Relaxed structures from a DFT study of Cu (Fm-3m); in tension along [110]

They can include metastable forms, forms that only their symmetry keeps from distorting, and reference structures, such as a clean host or a free molecule. Many lattices were held, and may come from another functional.

The crystal (Cu), relaxed in r2SCAN with its tensile strain held at 1% and its other strains free:
{"group": "Immm", "cell": {"a": 2.53, "b": 2.552, "c": 3.544}, "sites": [["Cu", "2a", 0, 0, 0]]}

The crystal (Cu), relaxed in r2SCAN with its tensile strain held at 2.5% and its other strains free:
{"group": "Immm", "cell": {"a": 2.536, "b": 2.59, "c": 3.498}, "sites": [["Cu", "2a", 0, 0, 0]]}

The crystal (Cu), relaxed in r2SCAN with its tensile strain held at 5% and its other strains free:
{"group": "Immm", "cell": {"a": 2.548, "b": 2.653, "c": 3.417}, "sites": [["Cu", "2a", 0, 0, 0]]}

The crystal (Cu), relaxed in r2SCAN with its tensile strain held at 10% and its other strains free:
{"group": "Immm", "cell": {"a": 2.592, "b": 2.779, "c": 3.215}, "sites": [["Cu", "2a", 0, 0, 0]]}

The crystal (Cu), relaxed in r2SCAN with its tensile strain held at 6.25% and its other strains free:
{"group": "Immm", "cell": {"a": 2.557, "b": 2.685, "c": 3.371}, "sites": [["Cu", "2a", 0, 0, 0]]}

The crystal (Cu), relaxed in r2SCAN with its tensile strain held at 8.75% and its other strains free:
{"group": "Immm", "cell": {"a": 2.577, "b": 2.748, "c": 3.273}, "sites": [["Cu", "2a", 0, 0, 0]]}

The crystal (Cu), relaxed in r2SCAN with its tensile strain held at 7.5% and its other strains free:
{"group": "Immm", "cell": {"a": 2.566, "b": 2.716, "c": 3.324}, "sites": [["Cu", "2a", 0, 0, 0]]}

The crystal (Cu), relaxed in PBEsol with its tensile strain held at 1% and its other strains free:
{"group": "Immm", "cell": {"a": 2.522, "b": 2.545, "c": 3.535}, "sites": [["Cu", "2a", 0, 0, 0]]}

The crystal (Cu), relaxed in PBEsol with its tensile strain held at 2.5% and its other strains free:
{"group": "Immm", "cell": {"a": 2.528, "b": 2.583, "c": 3.491}, "sites": [["Cu", "2a", 0, 0, 0]]}

The crystal (Cu), relaxed in PBEsol with its tensile strain held at 5% and its other strains free:
{"group": "Immm", "cell": {"a": 2.538, "b": 2.646, "c": 3.412}, "sites": [["Cu", "2a", 0, 0, 0]]}

The crystal (Cu), relaxed in PBEsol with its tensile strain held at 10% and its other strains free:
{"group": "Immm", "cell": {"a": 2.576, "b": 2.772, "c": 3.218}, "sites": [["Cu", "2a", 0, 0, 0]]}

The crystal (Cu), relaxed in PBEsol with its tensile strain held at 6.25% and its other strains free:
{"group": "Immm", "cell": {"a": 2.545, "b": 2.677, "c": 3.368}, "sites": [["Cu", "2a", 0, 0, 0]]}

The crystal (Cu), relaxed in PBEsol with its tensile strain held at 8.75% and its other strains free:
{"group": "Immm", "cell": {"a": 2.563, "b": 2.74, "c": 3.273}, "sites": [["Cu", "2a", 0, 0, 0]]}

The crystal (Cu), relaxed in PBEsol with its tensile strain held at 7.5% and its other strains free:
{"group": "Immm", "cell": {"a": 2.553, "b": 2.709, "c": 3.322}, "sites": [["Cu", "2a", 0, 0, 0]]}

The crystal (Cu), relaxed in RPBE with its tensile strain held at 1% and its other strains free:
{"group": "Immm", "cell": {"a": 2.6, "b": 2.623, "c": 3.645}, "sites": [["Cu", "2a", 0, 0, 0]]}

The crystal (Cu), relaxed in RPBE with its tensile strain held at 2.5% and its other strains free:
{"group": "Immm", "cell": {"a": 2.605, "b": 2.662, "c": 3.601}, "sites": [["Cu", "2a", 0, 0, 0]]}

The crystal (Cu), relaxed in RPBE with its tensile strain held at 5% and its other strains free:
{"group": "Immm", "cell": {"a": 2.615, "b": 2.727, "c": 3.521}, "sites": [["Cu", "2a", 0, 0, 0]]}

The crystal (Cu), relaxed in RPBE with its tensile strain held at 10% and its other strains free:
{"group": "Immm", "cell": {"a": 2.651, "b": 2.857, "c": 3.329}, "sites": [["Cu", "2a", 0, 0, 0]]}

The crystal (Cu), relaxed in RPBE with its tensile strain held at 6.25% and its other strains free:
{"group": "Immm", "cell": {"a": 2.622, "b": 2.759, "c": 3.477}, "sites": [["Cu", "2a", 0, 0, 0]]}

The crystal (Cu), relaxed in RPBE with its tensile strain held at 8.75% and its other strains free:
{"group": "Immm", "cell": {"a": 2.639, "b": 2.824, "c": 3.382}, "sites": [["Cu", "2a", 0, 0, 0]]}

The crystal (Cu), relaxed in RPBE with its tensile strain held at 7.5% and its other strains free:
{"group": "Immm", "cell": {"a": 2.63, "b": 2.792, "c": 3.431}, "sites": [["Cu", "2a", 0, 0, 0]]}
